Zr3Ir2In3 (P-62m)

Zr3Ir2In3 was modelled from Ti3Ir2In3 (P-62m; itself a constructed crystal) by replacing Ti by Zr.

How was it computed?
Our DFT code relaxed the cell in r2SCAN, with our DFT code's soft PAW datasets, plane waves to 500 eV, Gaussian smearing of 0.1 eV. A copy was also relaxed with PBEsol (our DFT code).

Computing times, on virtual CPUs of a shared AMD EPYC server
Method | k-points | One run
r2SCAN (our DFT code) | 7×7×14 | 1.9 min on 1 CPU
PBEsol (our DFT code) | 7×7×14 | 75 s on 1 CPU
MS2 (VASP) | 7×7×14 | not given
mBEEF (VASP) | 7×7×14 | not given
HSE06 (our DFT code) | 6×6×11 | 2.6 min on 8 CPUs
HISS (our DFT code) | 6×6×11 | 3.3 min on 8 CPUs
One run is the wall time to compute the 8-atom cell from scratch, at fixed geometry with those k-points, plus any analysis of its bands, orbitals and charges, which differs between methods.

The resistivity is only the part that phonons cause in a perfect, ordered crystal, by the Boltzmann equation with harmonic phonons and no thermal expansion. In tests, half of 74 compounds measured 1.1 to 2 times r2SCAN's value, or 1.2 to 2.1 times PBEsol's, in part from their defects. A quarter measured more, carbides often several times as much, and a few about a third less than was computed. Spin-orbit coupling is left out, and can matter with Ir: in tests with Ta, W, Re, Ir and Pt, leaving it out put the resistivity 4 to 36% low. The mean over directions is the inverse of the mean conductivity, and is near a polycrystal's value.

Where are the atoms?
data_Zr3Ir2In3
_symmetry_space_group_name_H-M 'P-62m'
_symmetry_Int_Tables_number 189
_cell_length_a 7.498
_cell_length_b 7.498
_cell_length_c 3.317
_cell_angle_alpha 90
_cell_angle_beta 90
_cell_angle_gamma 120
loop_
_atom_site_label
_atom_site_fract_x
_atom_site_fract_y
_atom_site_fract_z
Zr1 0 0.5767 0
In1 0 0.2316 0.5
Ir1 0.3333 0.6667 0.5

What does the calculation predict?
Method | Formation energy (eV/atom) | Volume per atom (Å³) | Resistivity from phonons at 300 K (mean over directions), in μΩ cm | Bulk modulus (GPa)
r2SCAN | −0.736 | 20.18 | 27.6 | n/a
PBEsol | −0.646 | 19.70 | 30.5 | 138

It has no band gap in r2SCAN, and the states at the Fermi level are mainly Zr d and Ir d. It has none in HSE06 or HISS either.

What is known of its stability?
At 0 K, r2SCAN finds no imaginary vibration in a supercell of 128 atoms, though the machine-learned potential SevenNet-l3i5 finds it unstable, with imaginary vibration in a supercell of 32 atoms (down to 51i cm⁻¹).